Relaxed structures from a DFT study of F2 adsorbed on α-cristobalite SiO2(101) with 4.9 Si-CH3 per nm²

They can include metastable forms and reference structures, such as a clean host or a free molecule. Learned potentials proposed many of the starting structures, and made any amorphous part.

A slab (C8F2H32O56Si32), relaxed in r2SCAN+rVV10 with the first 40 atoms held:
130
Lattice="12.8567 0 0 -2.0524 12.6918 0 0 0 26" pbc="T T F"
H 7.08 2.814 5
H 3.353 5.987 5
H -0.375 9.16 5
H 8.755 12.333 5
H 1.73 0.184 5.474
H 10.859 3.357 5.474
H 7.132 6.53 5.474
H 3.405 9.703 5.474
O 5.86 1.102 6.332
O 2.133 4.275 6.332
O 11.262 7.448 6.332
O 7.535 10.621 6.332
Si 6.589 2.542 6.355
Si 2.862 5.715 6.355
Si -0.866 8.888 6.355
Si 8.264 12.061 6.355
Si 2.254 0.294 6.843
O 9.267 0.518 6.773
Si 11.383 3.467 6.843
O 5.539 3.691 6.773
Si 7.656 6.64 6.843
O 1.812 6.864 6.773
Si 3.929 9.813 6.843
O 10.941 10.037 6.773
O 0 2.816 6.898
O 9.129 5.989 6.898
O 5.402 9.162 6.898
O 1.675 12.335 6.898
Si 5.232 0.017 7.345
O 2.383 1.84 7.29
Si 1.505 3.19 7.345
O 11.512 5.013 7.29
Si 10.634 6.363 7.345
O 7.785 8.186 7.29
Si 6.907 9.536 7.345
O 4.058 11.358 7.29
O 7.806 2.577 7.414
O 4.078 5.75 7.414
O 0.351 8.923 7.414
O 9.48 12.096 7.414
Si 9.103 1.719 7.841
Si 5.376 4.893 7.841
Si 1.649 8.066 7.84
Si 10.777 11.239 7.841
O 10.408 2.672 7.865
O 6.681 5.845 7.865
O 2.954 9.018 7.865
O -0.774 12.191 7.865
O 5.274 0.633 8.841
O 1.55 3.805 8.842
O 10.677 6.979 8.842
O 6.951 10.153 8.841
O 8.891 1.12 9.321
O 5.163 4.294 9.321
O 1.443 7.467 9.323
O 10.566 10.638 9.32
Si 4.744 0.361 10.341
Si 1.018 3.533 10.34
Si 10.142 6.707 10.339
Si 6.419 9.879 10.34
O 0.262 2.109 10.366
O 9.392 5.279 10.364
O 5.667 8.451 10.357
O 1.938 11.626 10.363
O 11.007 0.589 10.818
Si 9.543 1.27 10.789
O 3.711 1.525 10.77
O 7.279 3.76 10.818
Si 5.817 4.444 10.789
O -0.015 4.7 10.762
O 3.555 6.94 10.835
Si 2.097 7.625 10.788
O 9.111 7.872 10.767
O -0.176 10.108 10.818
Si -1.639 10.79 10.788
O 5.385 11.04 10.769
O 9.698 2.821 11.223
O 5.973 5.995 11.223
O 2.241 9.173 11.228
O -1.483 12.342 11.218
Si 12.495 0.977 11.346
Si 8.767 4.149 11.346
Si 1.31 10.502 11.349
O 5.958 0.392 11.412
O 2.23 3.567 11.414
O 11.356 6.738 11.412
Si 5.05 7.327 11.35
O 7.63 9.909 11.415
O 8.574 0.52 11.839
O 4.847 3.696 11.839
O 1.115 6.867 11.831
O 10.248 10.043 11.837
Si 3.549 2.723 11.857
Si -0.188 5.889 11.854
Si 8.951 9.068 11.855
Si 5.223 12.239 11.856
C 12.412 1.542 13.1
C 8.685 4.719 13.099
C 4.989 7.909 13.097
C 1.218 11.082 13.096
H 11.577 2.234 13.224
H 7.854 5.417 13.218
H 4.203 8.658 13.207
H 0.421 11.822 13.19
H 0.463 2.053 13.423
H 9.595 5.225 13.423
H 5.928 8.361 13.421
H 2.145 11.544 13.439
C 3.381 2.094 13.578
C -0.353 5.255 13.572
C 8.794 8.432 13.576
C 5.054 11.61 13.577
H 2.57 1.375 13.684
H 11.716 4.507 13.66
H 8.009 7.684 13.676
H 4.242 10.892 13.684
H 12.243 0.691 13.764
H 8.508 3.871 13.765
H 4.755 7.082 13.771
H 0.984 10.249 13.762
H 4.308 1.6 13.879
H 0.586 4.793 13.886
F 1.78 7.658 13.942
H 9.737 7.972 13.879
H 5.98 11.115 13.879
H 3.202 2.919 14.272
H -0.571 6.069 14.267
H 8.582 9.247 14.271
H 4.875 12.435 14.271
F 2.219 8.181 15.194

A slab (C8F2H32O56Si32), relaxed in r2SCAN+rVV10 with the first 40 atoms held:
130
Lattice="12.8567 0 0 -2.0524 12.6918 0 0 0 26" pbc="T T F"
H 7.08 2.814 5
H 3.353 5.987 5
H -0.375 9.16 5
H 8.755 12.333 5
H 1.73 0.184 5.474
H 10.859 3.357 5.474
H 7.132 6.53 5.474
H 3.405 9.703 5.474
O 5.86 1.102 6.332
O 2.133 4.275 6.332
O 11.262 7.448 6.332
O 7.535 10.621 6.332
Si 6.589 2.542 6.355
Si 2.862 5.715 6.355
Si -0.866 8.888 6.355
Si 8.264 12.061 6.355
Si 2.254 0.294 6.843
O 9.267 0.518 6.773
Si 11.383 3.467 6.843
O 5.539 3.691 6.773
Si 7.656 6.64 6.843
O 1.812 6.864 6.773
Si 3.929 9.813 6.843
O 10.941 10.037 6.773
O 0 2.816 6.898
O 9.129 5.989 6.898
O 5.402 9.162 6.898
O 1.675 12.335 6.898
Si 5.232 0.017 7.345
O 2.383 1.84 7.29
Si 1.505 3.19 7.345
O 11.512 5.013 7.29
Si 10.634 6.363 7.345
O 7.785 8.186 7.29
Si 6.907 9.536 7.345
O 4.058 11.358 7.29
O 7.806 2.577 7.414
O 4.078 5.75 7.414
O 0.351 8.923 7.414
O 9.48 12.096 7.414
Si 9.103 1.72 7.841
Si 5.375 4.893 7.841
Si 1.649 8.066 7.841
Si 10.778 11.239 7.84
O 10.408 2.672 7.865
O 6.68 5.846 7.865
O 2.954 9.018 7.865
O -0.774 12.191 7.865
O 5.276 0.634 8.841
O 1.547 3.806 8.841
O 10.678 6.978 8.842
O 6.95 10.151 8.842
O 8.891 1.119 9.32
O 5.163 4.293 9.321
O 1.436 7.467 9.321
O 10.572 10.639 9.322
Si 4.743 0.359 10.339
Si 1.015 3.534 10.34
Si 10.147 6.706 10.34
Si 6.414 9.879 10.339
O 0.26 2.109 10.362
O 9.391 5.282 10.367
O 5.664 8.451 10.364
O 1.939 11.623 10.354
O 11.005 0.589 10.821
Si 9.542 1.271 10.789
O 3.708 1.521 10.769
O 7.278 3.761 10.819
Si 5.815 4.442 10.79
O -0.017 4.699 10.769
O 3.551 6.933 10.819
Si 2.088 7.617 10.79
O 9.114 7.873 10.764
O -0.173 10.112 10.835
Si -1.631 10.798 10.787
O 5.383 11.043 10.766
O 9.697 2.823 11.221
O 5.969 5.994 11.224
O 2.245 9.168 11.223
O -1.487 12.347 11.225
Si 12.492 0.984 11.349
Si 8.766 4.15 11.347
Si 5.039 7.322 11.347
Si 1.322 10.501 11.349
O 5.953 0.389 11.415
O 2.229 3.564 11.412
O 11.358 6.74 11.414
O 7.627 9.911 11.413
O 8.571 0.524 11.838
O 4.846 3.691 11.838
O 1.119 6.869 11.84
O 10.243 10.04 11.83
Si 3.546 2.719 11.855
Si -0.179 5.896 11.856
Si 8.94 9.062 11.854
Si 5.222 12.24 11.855
C 12.405 1.562 13.098
C 8.683 4.716 13.101
C 4.957 7.891 13.1
C 1.262 11.087 13.095
H 11.587 2.277 13.203
H 7.849 5.409 13.224
H 4.128 8.591 13.219
H 0.473 11.833 13.203
H 0.465 2.053 13.427
H 9.591 5.226 13.425
H 5.868 8.394 13.425
H 2.199 11.543 13.416
C 3.376 2.091 13.577
C -0.349 5.265 13.577
C 8.777 8.43 13.573
C 5.065 11.604 13.575
H 2.561 1.375 13.683
H 11.702 4.539 13.678
H 7.99 7.681 13.662
H 4.278 10.858 13.676
H 12.208 0.723 13.768
H 8.512 3.866 13.766
H 4.777 7.043 13.765
H 1.031 10.261 13.771
H 4.3 1.594 13.88
H 0.581 4.779 13.882
H 9.716 7.97 13.887
F 10.924 10.807 13.936
H 6.007 11.14 13.878
H 3.197 2.916 14.27
H -0.538 6.087 14.271
H 8.557 9.244 14.267
H 4.856 12.419 14.271
F -1.491 11.318 15.193

A slab (C8F2H32O56Si32), relaxed in r2SCAN+rVV10 with the first 40 atoms held:
130
Lattice="12.8567 0 0 -2.0524 12.6918 0 0 0 26" pbc="T T F"
H 7.08 2.814 5
H 3.353 5.987 5
H -0.375 9.16 5
H 8.755 12.333 5
H 1.73 0.184 5.474
H 10.859 3.357 5.474
H 7.132 6.53 5.474
H 3.405 9.703 5.474
O 5.86 1.102 6.332
O 2.133 4.275 6.332
O 11.262 7.448 6.332
O 7.535 10.621 6.332
Si 6.589 2.542 6.355
Si 2.862 5.715 6.355
Si -0.866 8.888 6.355
Si 8.264 12.061 6.355
Si 2.254 0.294 6.843
O 9.267 0.518 6.773
Si 11.383 3.467 6.843
O 5.539 3.691 6.773
Si 7.656 6.64 6.843
O 1.812 6.864 6.773
Si 3.929 9.813 6.843
O 10.941 10.037 6.773
O 0 2.816 6.898
O 9.129 5.989 6.898
O 5.402 9.162 6.898
O 1.675 12.335 6.898
Si 5.232 0.017 7.345
O 2.383 1.84 7.29
Si 1.505 3.19 7.345
O 11.512 5.013 7.29
Si 10.634 6.363 7.345
O 7.785 8.186 7.29
Si 6.907 9.536 7.345
O 4.058 11.358 7.29
O 7.806 2.577 7.414
O 4.078 5.75 7.414
O 0.351 8.923 7.414
O 9.48 12.096 7.414
Si 9.103 1.72 7.841
Si 5.376 4.893 7.843
Si 1.648 8.066 7.84
Si 10.777 11.239 7.841
O 10.408 2.672 7.866
O 6.681 5.846 7.865
O 2.953 9.018 7.865
O -0.774 12.191 7.865
O 5.276 0.631 8.842
O 1.547 3.804 8.842
O 10.679 6.983 8.841
O 6.948 10.153 8.842
O 8.891 1.119 9.32
O 5.169 4.298 9.326
O 1.434 7.464 9.319
O 10.564 10.638 9.32
Si 4.744 0.357 10.34
Si 1.016 3.528 10.34
O 9.4 5.269 10.343
Si 10.147 6.7 10.337
Si 6.418 9.873 10.34
O 0.265 2.1 10.362
O 5.671 8.443 10.357
O 1.938 11.623 10.364
O 11.007 0.584 10.817
Si 9.543 1.264 10.789
O 3.71 1.52 10.765
O 7.279 3.766 10.832
Si 5.813 4.444 10.799
O -0.019 4.69 10.768
O 3.551 6.931 10.813
Si 2.088 7.613 10.785
O 9.109 7.855 10.775
O -0.175 10.103 10.815
Si -1.639 10.783 10.788
O 5.383 11.032 10.776
O 9.696 2.816 11.226
O 5.964 5.993 11.242
O 2.244 9.165 11.218
O -1.486 12.334 11.226
Si 12.496 0.972 11.345
Si 8.775 4.15 11.335
Si 5.037 7.325 11.346
Si 1.313 10.492 11.343
O 5.957 0.388 11.412
O 2.228 3.562 11.413
O 11.356 6.727 11.415
O 7.634 9.905 11.411
O 8.575 0.513 11.837
O 4.843 3.687 11.84
O 1.118 6.865 11.835
O 10.251 10.029 11.836
Si 3.544 2.715 11.854
Si -0.177 5.889 11.854
Si 8.95 9.06 11.855
Si 5.222 12.235 11.857
C 12.412 1.544 13.097
C 8.711 4.751 13.079
H 7.95 5.533 13.143
C 4.935 7.924 13.087
C 1.229 11.054 13.099
H 11.591 2.254 13.212
H 4.154 8.684 13.159
H 0.379 11.727 13.229
H 0.471 2.035 13.426
H 9.651 5.179 13.427
H 5.866 8.368 13.44
H 2.126 11.586 13.417
H 2.598 1.293 13.633
C 3.359 2.07 13.569
C -0.333 5.257 13.576
C 8.781 8.44 13.581
C 5.053 11.616 13.583
H 8.434 3.935 13.75
H 11.736 4.512 13.681
H 7.96 7.733 13.696
H 4.234 10.908 13.696
H 12.219 0.698 13.762
H 4.669 7.105 13.758
H 1.083 10.199 13.763
H 4.306 1.643 13.909
H 0.609 4.791 13.878
H 9.702 7.935 13.882
H 5.975 11.114 13.884
H 3.089 2.872 14.259
H -0.538 6.074 14.271
H 8.615 9.271 14.27
H 4.885 12.447 14.271
F 6.177 4.856 14.396
F 4.867 4.768 14.902

A slab (C8F2H32O56Si32), relaxed in r2SCAN+rVV10 with the first 40 atoms held:
130
Lattice="12.8567 0 0 -2.0524 12.6918 0 0 0 26" pbc="T T F"
H 7.08 2.814 5
H 3.353 5.987 5
H -0.375 9.16 5
H 8.755 12.333 5
H 1.73 0.184 5.474
H 10.859 3.357 5.474
H 7.132 6.53 5.474
H 3.405 9.703 5.474
O 5.86 1.102 6.332
O 2.133 4.275 6.332
O 11.262 7.448 6.332
O 7.535 10.621 6.332
Si 6.589 2.542 6.355
Si 2.862 5.715 6.355
Si -0.866 8.888 6.355
Si 8.264 12.061 6.355
Si 2.254 0.294 6.843
O 9.267 0.518 6.773
Si 11.383 3.467 6.843
O 5.539 3.691 6.773
Si 7.656 6.64 6.843
O 1.812 6.864 6.773
Si 3.929 9.813 6.843
O 10.941 10.037 6.773
O 0 2.816 6.898
O 9.129 5.989 6.898
O 5.402 9.162 6.898
O 1.675 12.335 6.898
Si 5.232 0.017 7.345
O 2.383 1.84 7.29
Si 1.505 3.19 7.345
O 11.512 5.013 7.29
Si 10.634 6.363 7.345
O 7.785 8.186 7.29
Si 6.907 9.536 7.345
O 4.058 11.358 7.29
O 7.806 2.577 7.414
O 4.078 5.75 7.414
O 0.351 8.923 7.414
O 9.48 12.096 7.414
Si 9.103 1.718 7.844
Si 5.375 4.893 7.838
Si 1.652 8.066 7.843
Si 10.776 11.238 7.843
O 10.408 2.672 7.865
O 6.679 5.846 7.867
O 2.955 9.02 7.863
O -0.775 12.191 7.864
O 5.269 0.628 8.844
O 1.538 3.798 8.846
O 10.659 6.977 8.844
O 6.967 10.177 8.824
O 8.881 1.127 9.326
O 5.153 4.299 9.32
O 1.481 7.459 9.326
O 10.557 10.641 9.323
Si 4.712 0.383 10.34
Si 0.987 3.544 10.341
Si 10.108 6.71 10.339
O 5.633 8.482 10.278
Si 6.396 9.914 10.304
O 0.231 2.119 10.382
O 9.359 5.279 10.358
O 1.857 11.677 10.372
O 3.714 1.587 10.741
O -0.043 4.72 10.746
O 5.353 11.075 10.693
Si 9.506 1.272 10.808
O 7.248 3.767 10.845
Si 5.794 4.458 10.79
Si 2.068 7.662 10.817
O 9.069 7.872 10.762
Si -1.676 10.792 10.805
O 10.972 0.597 10.85
O 3.539 6.988 10.949
O -0.214 10.113 10.858
O 9.658 2.823 11.247
O 5.967 6.023 11.186
O 2.22 9.22 11.193
O -1.524 12.346 11.236
Si 5.069 7.354 11.267
O 5.913 0.386 11.427
Si 12.464 0.987 11.365
O 2.193 3.588 11.424
Si 8.742 4.16 11.359
O 11.313 6.74 11.42
O 7.585 9.923 11.394
Si 1.275 10.531 11.365
O 8.524 0.517 11.843
Si -0.212 5.91 11.842
O 1.072 6.901 11.825
O 10.197 10.04 11.839
Si 5.182 12.22 11.839
Si 3.524 2.756 11.851
O 4.803 3.76 11.851
Si 8.895 9.071 11.851
F 5.202 7.905 12.75
C 12.394 1.556 13.118
C 8.667 4.755 13.102
C 1.227 11.071 13.126
H 11.577 2.27 13.24
H 7.894 5.52 13.199
H 0.373 11.732 13.291
H 0.458 2.043 13.441
H 9.607 5.192 13.438
H 2.13 11.604 13.424
H 4.275 10.658 13.506
C 5.015 11.461 13.505
H 2.582 1.343 13.644
C 3.366 2.096 13.562
C -0.352 5.26 13.559
H 2.93 6.107 13.6
C 8.655 8.453 13.565
H 11.687 4.55 13.673
H 7.728 7.886 13.657
H 12.202 0.711 13.783
H 8.412 3.932 13.773
H 0.573 4.747 13.833
H 1.12 10.2 13.775
H 5.972 11.023 13.798
H 4.308 1.633 13.865
H 9.487 7.816 13.873
F 2.596 8.016 14.181
H 3.146 2.9 14.268
H -0.504 6.079 14.266
H 8.602 9.295 14.259
H 4.734 12.195 14.262
C 3.004 6.724 14.497
H 4.034 6.762 14.848
H 2.346 6.337 15.277

A slab (C8F2H32O56Si32), relaxed in r2SCAN+rVV10 with the first 40 atoms held:
130
Lattice="12.8567 0 0 -2.0524 12.6918 0 0 0 26" pbc="T T F"
H 7.08 2.814 5
H 3.353 5.987 5
H -0.375 9.16 5
H 8.755 12.333 5
H 1.73 0.184 5.474
H 10.859 3.357 5.474
H 7.132 6.53 5.474
H 3.405 9.703 5.474
O 5.86 1.102 6.332
O 2.133 4.275 6.332
O 11.262 7.448 6.332
O 7.535 10.621 6.332
Si 6.589 2.542 6.355
Si 2.862 5.715 6.355
Si -0.866 8.888 6.355
Si 8.264 12.061 6.355
Si 2.254 0.294 6.843
O 9.267 0.518 6.773
Si 11.383 3.467 6.843
O 5.539 3.691 6.773
Si 7.656 6.64 6.843
O 1.812 6.864 6.773
Si 3.929 9.813 6.843
O 10.941 10.037 6.773
O 0 2.816 6.898
O 9.129 5.989 6.898
O 5.402 9.162 6.898
O 1.675 12.335 6.898
Si 5.232 0.017 7.345
O 2.383 1.84 7.29
Si 1.505 3.19 7.345
O 11.512 5.013 7.29
Si 10.634 6.363 7.345
O 7.785 8.186 7.29
Si 6.907 9.536 7.345
O 4.058 11.358 7.29
O 7.806 2.577 7.414
O 4.078 5.75 7.414
O 0.351 8.923 7.414
O 9.48 12.096 7.414
Si 9.104 1.72 7.841
Si 5.375 4.894 7.843
Si 1.648 8.064 7.841
Si 10.779 11.239 7.843
O 10.408 2.672 7.867
O 6.681 5.845 7.864
O 2.953 9.019 7.864
O -0.774 12.193 7.864
O 5.262 0.64 8.838
O 1.543 3.807 8.841
O 10.673 6.973 8.843
O 6.957 10.155 8.841
O 8.899 1.123 9.327
O 5.162 4.306 9.327
O 1.434 7.453 9.314
O 10.579 10.645 9.326
Si 4.702 0.372 10.325
Si 0.997 3.547 10.337
Si 10.135 6.714 10.342
O 5.654 8.441 10.329
Si 6.415 9.86 10.33
O 0.23 2.126 10.357
O 9.38 5.287 10.38
O 1.908 11.636 10.355
O 5.369 11.03 10.74
Si 9.536 1.282 10.801
O 3.683 1.539 10.76
O 7.262 3.775 10.837
Si 5.798 4.457 10.803
O -0.029 4.72 10.757
O 3.541 6.933 10.831
Si 2.08 7.618 10.784
O 9.105 7.887 10.75
Si -1.647 10.807 10.805
O 10.993 0.598 10.874
O -0.188 10.121 10.873
O 9.669 2.827 11.249
O 2.242 9.175 11.184
O -1.491 12.363 11.224
O 5.95 6.005 11.253
Si 5.027 7.341 11.35
O 5.932 0.401 11.388
Si 12.496 1.001 11.367
O 2.204 3.573 11.416
Si 8.749 4.166 11.366
O 11.345 6.752 11.417
O 7.604 9.897 11.425
Si 1.318 10.5 11.358
O 8.546 0.511 11.832
O 4.823 3.699 11.84
O 1.104 6.886 11.838
O 10.214 10.072 11.836
Si 5.197 12.257 11.761
Si 3.523 2.731 11.859
Si -0.191 5.909 11.854
Si 8.941 9.067 11.859
C 12.464 1.59 13.115
C 8.668 4.73 13.119
C 4.958 7.996 13.071
H 4.238 8.816 13.123
C 1.341 11.042 13.115
H 7.866 5.461 13.232
F 4.995 11.685 13.225
H 8.341 11.834 13.228
H 0.461 2.228 13.347
H 11.559 2.177 13.29
H 0.662 11.882 13.271
H 5.92 8.385 13.408
H 2.34 11.344 13.436
H 9.594 5.196 13.458
C 3.356 2.09 13.574
C -0.359 5.269 13.571
C 8.819 8.403 13.569
H 2.516 1.405 13.686
H 11.716 4.516 13.66
H 7.981 7.721 13.703
H 12.464 0.751 13.814
H 8.448 3.887 13.777
H 4.638 7.22 13.77
H 9.737 7.854 13.795
H 1.012 10.224 13.761
H 4.265 1.558 13.862
H 0.582 4.813 13.888
H 3.216 2.915 14.276
H -0.584 6.082 14.264
H 8.736 9.211 14.298
C 8.076 11.939 14.279
H 9.849 0.279 14.494
H 7.253 11.27 14.53
F 9.184 11.604 15.058
